Relaxed structures: Fd-3m LuIr2(111) on Pm-3m MgAu(111)

3 cells of LuIr2(111) on 4 of MgAu(111), with [11-2] along [10-1]; the film is strained by +1.1% and +1.1% in the plane and −0.7% along its normal. The learned potential PET-MAD placed the film on the substrate, for up to three pairs of terminations. DFT then relaxed up to 6 Å on each side of the interface, with the rest of the substrate held and the rest of the film rigid, and the same atoms of each slab alone.

The interface (28 Au, 36 Ir, 18 Lu and 28 Mg atoms), relaxed in r2SCAN+rVV10:
110
Lattice="9.2018 0 0 -4.6009 7.969 0 0 0 38.4" pbc="T T F"
Au 2.302 1.326 6.978
Au 6.903 1.326 6.978
Au 0.001 5.311 6.978
Au 4.602 5.311 6.978
Mg 0.001 -0.001 7.594
Mg 4.602 -0.001 7.594
Mg -2.299 3.984 7.594
Mg 2.302 3.984 7.594
Au 0.001 2.657 8.45
Au 4.601 2.657 8.45
Au -2.3 6.641 8.45
Au 2.301 6.641 8.45
Mg 2.301 1.328 9.582
Mg 6.902 1.328 9.582
Mg 0 5.313 9.582
Mg 4.601 5.313 9.582
Au 0 -0.001 10.458
Au 4.601 -0.001 10.458
Au -2.3 3.984 10.458
Au 2.301 3.984 10.458
Mg 0.001 2.656 11.356
Mg 4.602 2.656 11.356
Mg -2.3 6.641 11.356
Mg 2.301 6.641 11.356
Au 2.3 1.328 12.33
Au 6.901 1.328 12.33
Au 0 5.313 12.33
Au 4.601 5.313 12.33
Mg 0 0 13.269
Mg 4.601 0 13.269
Mg -2.3 3.985 13.269
Mg 2.3 3.985 13.269
Au -0.006 2.68 14.128
Au 4.603 2.654 14.138
Au -2.33 6.637 14.14
Au 2.288 6.652 14.276
Mg 2.278 1.34 15.168
Mg 6.898 1.309 15.183
Mg 4.542 5.331 15.176
Mg 0.003 5.355 15.174
Au 6.879 4.005 15.916
Au 4.635 0.003 16.165
Au 2.265 4.049 16.177
Au 4.549 7.932 16.193
Mg 4.582 2.632 16.846
Mg 0.021 2.671 16.84
Mg -2.337 6.68 16.852
Mg 2.29 6.647 17.378
Au 7.25 1.328 18
Au 2.266 1.355 17.998
Au 4.398 5.012 17.991
Au -0.195 5.641 17.991
Mg 6.891 3.987 18.506
Mg 4.865 0.647 18.93
Mg 1.597 3.932 18.935
Mg -4.206 7.413 18.95
Ir 7.579 0.064 20.517
Ir 0.727 1.531 20.49
Ir 3.216 2.592 20.476
Ir 3.136 5.365 20.512
Ir 0.725 6.574 20.514
Ir -1.694 7.884 20.491
Ir 7.61 2.595 20.609
Ir 5.308 4.039 20.6
Ir -1.493 5.339 20.605
Lu 5.331 1.33 21.983
Lu 0.766 3.993 21.975
Lu 5.346 6.675 21.986
Ir 2.29 1.352 22.556
Ir 6.881 4.003 22.637
Ir 2.278 6.658 22.584
Lu 8.414 1.338 23.11
Lu 3.814 4.003 23.105
Lu -0.781 6.652 23.108
Ir 1.517 0 24.672
Ir 6.104 0.019 24.692
Ir 3.832 1.342 24.67
Ir 1.503 2.677 24.669
Ir 6.115 2.65 24.707
Ir -0.764 4.002 24.702
Ir 1.522 5.31 24.692
Ir 6.1 5.339 24.706
Ir 3.831 6.66 24.688
Lu 8.417 1.345 26.297
Lu 3.816 4.002 26.297
Lu -0.784 6.658 26.297
Ir 5.354 1.349 26.842
Ir 0.753 4.005 26.842
Ir 5.354 6.662 26.842
Lu 2.282 1.345 27.261
Lu 6.883 4.001 27.261
Lu 2.282 6.657 27.261
Ir -0.023 2.649 28.947
Ir 4.577 5.306 28.947
Ir -0.023 7.962 28.947
Ir 9.166 0.031 28.954
Ir 6.903 1.35 28.956
Ir 4.565 2.688 28.954
Ir 2.303 4.006 28.956
Ir -0.036 5.344 28.954
Ir -2.298 6.662 28.956
Lu 2.28 1.345 30.395
Lu 6.881 4.001 30.395
Lu 2.28 6.657 30.395
Ir 8.422 1.342 31.164
Ir 3.821 3.999 31.164
Ir -0.779 6.655 31.164
Lu 5.345 1.344 31.457
Lu 0.744 4 31.457
Lu 5.345 6.656 31.457

The strained slab of Fd-3m LuIr2(111) alone (36 Ir and 18 Lu atoms), relaxed in r2SCAN+rVV10:
54
Lattice="9.2018 0 0 -4.6009 7.969 0 0 0 24" pbc="T T F"
Ir 7.661 0.017 6.549
Ir 3.06 2.673 6.549
Ir -1.54 5.329 6.549
Ir 0.728 1.347 6.557
Ir -1.52 2.645 6.56
Ir 5.329 4.005 6.557
Ir 3.081 5.301 6.561
Ir 0.728 6.66 6.557
Ir -1.522 7.957 6.561
Lu 5.364 1.352 7.719
Lu 0.764 4.009 7.72
Lu -3.837 6.665 7.721
Ir 2.291 1.344 8.624
Ir -2.31 4 8.624
Ir 2.291 6.656 8.624
Lu -0.773 1.347 9.039
Lu 3.828 4.003 9.039
Lu -0.773 6.659 9.039
Ir 6.113 0.047 10.668
Ir 3.858 1.351 10.67
Ir 1.512 2.703 10.668
Ir 6.117 2.652 10.668
Ir -0.743 4.008 10.67
Ir 1.516 5.308 10.668
Ir -3.088 5.36 10.668
Ir 3.858 6.664 10.67
Ir -3.085 7.965 10.668
Lu -0.773 1.352 12.29
Lu 3.828 4.009 12.29
Lu -0.773 6.665 12.29
Ir 5.366 1.356 12.835
Ir 0.765 4.012 12.835
Ir -3.836 6.669 12.835
Lu 2.294 1.352 13.254
Lu -2.307 4.008 13.254
Lu 2.294 6.664 13.254
Ir 4.589 0 14.94
Ir 9.178 0.038 14.947
Ir 6.915 1.357 14.949
Ir -0.012 2.656 14.94
Ir 4.577 2.695 14.947
Ir 2.314 4.013 14.949
Ir 4.589 5.313 14.94
Ir -0.024 5.351 14.947
Ir -2.287 6.669 14.949
Lu 2.292 1.352 16.388
Lu -2.309 4.008 16.388
Lu 2.292 6.664 16.388
Ir -0.768 1.349 17.157
Ir 3.833 4.006 17.157
Ir -0.768 6.662 17.157
Lu 5.356 1.351 17.45
Lu 0.756 4.007 17.45
Lu -3.845 6.663 17.45

The interface (28 Au, 36 Ir, 18 Lu and 28 Mg atoms), relaxed in r2SCAN+rVV10:
110
Lattice="9.2018 0 0 -4.6009 7.969 0 0 0 38.4" pbc="T T F"
Mg -0.001 2.656 6.869
Mg 4.6 2.656 6.869
Mg -2.301 6.64 6.869
Mg 2.3 6.64 6.869
Au 2.303 1.327 7.731
Au 6.903 1.327 7.731
Au 0.002 5.312 7.731
Au 4.603 5.312 7.731
Mg -0.001 0 8.62
Mg 4.6 0 8.62
Mg -2.301 3.984 8.62
Mg 2.3 3.984 8.62
Au -0.002 2.655 9.66
Au 4.599 2.655 9.66
Au -2.302 6.639 9.66
Au 2.299 6.639 9.66
Mg 2.301 1.327 10.542
Mg 6.902 1.327 10.542
Mg 0.001 5.312 10.542
Mg 4.602 5.312 10.542
Au 2.299 3.983 11.474
Au 6.9 3.983 11.474
Au -0.001 7.968 11.474
Au 4.6 7.968 11.474
Mg 0 2.656 12.434
Mg 4.601 2.656 12.434
Mg -2.3 6.641 12.434
Mg 2.3 6.641 12.434
Au 2.3 1.328 13.373
Au 6.901 1.328 13.373
Au 0 5.313 13.373
Au 4.601 5.313 13.373
Mg 0.034 0.015 14.121
Mg 2.276 3.956 14.34
Mg 4.579 0.012 14.359
Mg -2.28 3.977 14.36
Au 2.324 6.654 15.101
Au 4.541 2.67 15.302
Au -2.278 6.658 15.321
Au 0.058 2.601 15.395
Mg 4.649 5.267 16.139
Mg 6.787 1.405 16.191
Mg -0.019 5.314 16.173
Mg 2.51 1.242 16.502
Au 9.179 0.004 16.669
Au 2.284 3.999 17.166
Au -2.259 3.99 17.314
Mg 2.285 6.786 17.699
Mg 0.061 2.668 18.293
Mg 4.581 2.852 18.349
Mg -2.224 6.58 18.263
Au 4.444 0.217 18.601
Au 4.474 5.471 18.869
Au 6.876 1.404 19.003
Au 0.402 5.257 18.99
Au 0.343 0.109 19.308
Lu -2.166 4.163 20.518
Lu 2.466 1.504 20.62
Lu 2.421 6.84 20.74
Ir 3.972 3.952 20.943
Ir -0.749 6.796 20.907
Ir -0.566 1.871 21.021
Lu 5.48 1.555 21.702
Lu 0.869 4.17 21.728
Lu -3.666 6.794 21.772
Ir 3.187 0.189 23.112
Ir 7.804 0.229 23.095
Ir 5.464 4.162 23.13
Ir -1.413 5.516 23.148
Ir 3.188 5.471 23.098
Ir 0.847 6.836 23.1
Ir 0.867 1.512 23.192
Ir -1.441 2.841 23.246
Ir 3.179 2.866 23.214
Lu 5.485 1.527 24.872
Lu 0.872 4.195 24.879
Lu -3.736 6.852 24.891
Ir 2.414 6.855 25.209
Ir 2.441 1.499 25.264
Ir -2.237 4.262 25.263
Lu -0.66 1.534 25.822
Lu 3.941 4.19 25.822
Lu -0.66 6.846 25.822
Ir 1.654 0.217 27.425
Ir 6.248 0.194 27.428
Ir 3.937 1.532 27.415
Ir 1.647 2.851 27.428
Ir 6.255 2.873 27.425
Ir -0.664 4.189 27.415
Ir -2.954 5.507 27.428
Ir 1.654 5.53 27.425
Ir 3.937 6.845 27.415
Lu -0.66 1.528 29.059
Lu 3.941 4.184 29.059
Lu -0.66 6.84 29.059
Ir 5.479 1.543 29.495
Ir 0.878 4.199 29.495
Ir -3.723 6.856 29.495
Lu 2.407 1.526 30.363
Lu -2.194 4.182 30.363
Lu 2.407 6.838 30.363
Ir 0.09 0.223 31.571
Ir 4.695 0.172 31.552
Ir 7.045 1.521 31.557
Ir 0.094 2.829 31.552
Ir 4.691 2.879 31.571
Ir 2.444 4.177 31.557
Ir 0.09 5.535 31.571
Ir 4.695 5.485 31.552
Ir -2.157 6.833 31.557

The strained slab of Fd-3m LuIr2(111) alone (36 Ir and 18 Lu atoms), relaxed in r2SCAN+rVV10:
54
Lattice="9.2018 0 0 -4.6009 7.969 0 0 0 24" pbc="T T F"
Lu 2.409 1.521 6.54
Lu -2.192 4.178 6.54
Lu 2.409 6.834 6.54
Ir -0.671 1.503 6.854
Ir 3.929 4.159 6.854
Ir -0.671 6.816 6.854
Lu 5.486 1.535 7.642
Lu 0.885 4.192 7.642
Lu -3.716 6.848 7.642
Ir 3.201 0.198 9.028
Ir 0.869 1.547 9.026
Ir -1.399 2.854 9.028
Ir 5.47 4.204 9.026
Ir 3.201 5.511 9.028
Ir 0.869 6.86 9.026
Ir 7.808 0.239 9.063
Ir 3.207 2.896 9.063
Ir -1.394 5.552 9.063
Lu 5.489 1.537 10.776
Lu 0.888 4.193 10.776
Lu -3.713 6.849 10.776
Ir 2.413 1.53 11.129
Ir -2.188 4.186 11.129
Ir 2.413 6.842 11.129
Lu -0.648 1.533 11.709
Lu 3.953 4.189 11.709
Lu -0.648 6.845 11.709
Ir 1.666 0.216 13.312
Ir 6.26 0.193 13.315
Ir 3.949 1.531 13.302
Ir 1.659 2.85 13.315
Ir 6.266 2.873 13.312
Ir -0.652 4.188 13.302
Ir -2.941 5.506 13.315
Ir 1.666 5.529 13.312
Ir 3.949 6.844 13.302
Lu -0.648 1.527 14.946
Lu 3.953 4.183 14.946
Lu -0.648 6.84 14.946
Ir 5.491 1.542 15.382
Ir 0.89 4.198 15.382
Ir -3.711 6.855 15.382
Lu 2.419 1.525 16.249
Lu -2.182 4.181 16.249
Lu 2.419 6.837 16.249
Ir 4.707 0.171 17.439
Ir 7.057 1.52 17.444
Ir 0.106 2.828 17.439
Ir 2.456 4.176 17.444
Ir 4.707 5.484 17.439
Ir -2.145 6.832 17.444
Ir 0.102 0.222 17.458
Ir 4.703 2.878 17.458
Ir 0.102 5.534 17.458

The interface (28 Au, 36 Ir, 18 Lu and 28 Mg atoms), relaxed in r2SCAN+rVV10:
110
Lattice="9.2018 0 0 -4.6009 7.969 0 0 0 38.4" pbc="T T F"
Mg -0.001 2.656 6.809
Mg 4.6 2.656 6.809
Mg -2.301 6.64 6.809
Mg 2.3 6.64 6.809
Au 2.303 1.327 7.671
Au 6.903 1.327 7.671
Au 0.002 5.312 7.671
Au 4.603 5.312 7.671
Mg -0.001 0 8.559
Mg 4.6 0 8.559
Mg -2.301 3.984 8.559
Mg 2.3 3.984 8.559
Au -0.002 2.655 9.6
Au 4.599 2.655 9.6
Au -2.302 6.639 9.6
Au 2.299 6.639 9.6
Mg 2.301 1.327 10.482
Mg 6.902 1.327 10.482
Mg 0.001 5.312 10.482
Mg 4.602 5.312 10.482
Au 2.299 3.983 11.414
Au 6.9 3.983 11.414
Au -0.001 7.968 11.414
Au 4.6 7.968 11.414
Mg 0 2.656 12.374
Mg 4.601 2.656 12.374
Mg -2.3 6.641 12.374
Mg 2.3 6.641 12.374
Au 2.3 1.328 13.313
Au 6.901 1.328 13.313
Au 0 5.313 13.313
Au 4.601 5.313 13.313
Mg 4.581 0.007 14.214
Mg -2.286 3.995 14.207
Mg 4.607 7.953 14.212
Mg 2.298 3.979 14.3
Au 4.637 2.7 15.23
Au -2.283 6.627 15.219
Au 2.256 6.618 15.227
Au 0.055 2.601 15.27
Mg 6.907 1.32 15.93
Mg 2.304 1.323 16.13
Mg 0.004 5.313 16.123
Mg 4.601 5.302 16.113
Au 4.617 0.124 16.944
Au -2.246 3.918 16.941
Au 4.466 7.927 16.944
Au 2.272 3.996 17.147
Mg -2.316 6.641 18.155
Mg 0.281 2.245 18.345
Mg 4.775 3.097 18.322
Mg 1.79 6.595 18.354
Au 6.869 1.333 18.494
Au 2.888 1.29 18.788
Au -0.359 4.8 18.772
Au 4.314 5.83 18.762
Ir 8.385 1.335 20.74
Ir 1.542 2.69 20.749
Ir 6.108 2.65 20.737
Ir 3.765 3.991 20.71
Ir -3.047 5.325 20.744
Ir 1.503 5.274 20.724
Ir -0.817 6.696 20.702
Ir -3.133 7.93 20.7
Ir 6.136 0.021 20.762
Lu 3.817 1.322 21.968
Lu -0.799 3.976 21.966
Lu 3.795 6.637 21.963
Ir 0.755 1.344 22.779
Ir 5.284 3.989 22.779
Ir 0.75 6.598 22.778
Lu -2.334 6.638 23.239
Lu 6.872 1.324 23.273
Lu 2.268 3.976 23.288
Ir 4.549 0.006 24.839
Ir 6.884 3.982 24.843
Ir 4.564 7.943 24.845
Ir 2.288 1.316 24.865
Ir 4.571 2.621 24.856
Ir -0.053 2.666 24.851
Ir -0.051 5.289 24.858
Ir 4.563 5.331 24.863
Ir 2.288 6.645 24.856
Lu 6.866 1.321 26.461
Lu 2.265 3.978 26.461
Lu -2.335 6.634 26.461
Ir 3.803 1.325 27.006
Ir -0.798 3.981 27.006
Ir 3.803 6.638 27.006
Lu 0.731 1.321 27.425
Lu 5.332 3.977 27.425
Lu 0.731 6.633 27.425
Ir 7.615 0.007 29.118
Ir 5.352 1.326 29.12
Ir 7.627 2.625 29.111
Ir 3.014 2.664 29.118
Ir 0.752 3.982 29.12
Ir -1.586 5.32 29.118
Ir 3.026 5.282 29.111
Ir 5.352 6.638 29.12
Ir -1.574 7.938 29.111
Lu 0.729 1.321 30.559
Lu 5.33 3.977 30.559
Lu 0.729 6.633 30.559
Ir 6.871 1.319 31.328
Ir 2.27 3.975 31.328
Ir -2.33 6.631 31.328
Lu 3.794 1.32 31.621
Lu -0.807 3.976 31.621
Lu 3.794 6.632 31.621
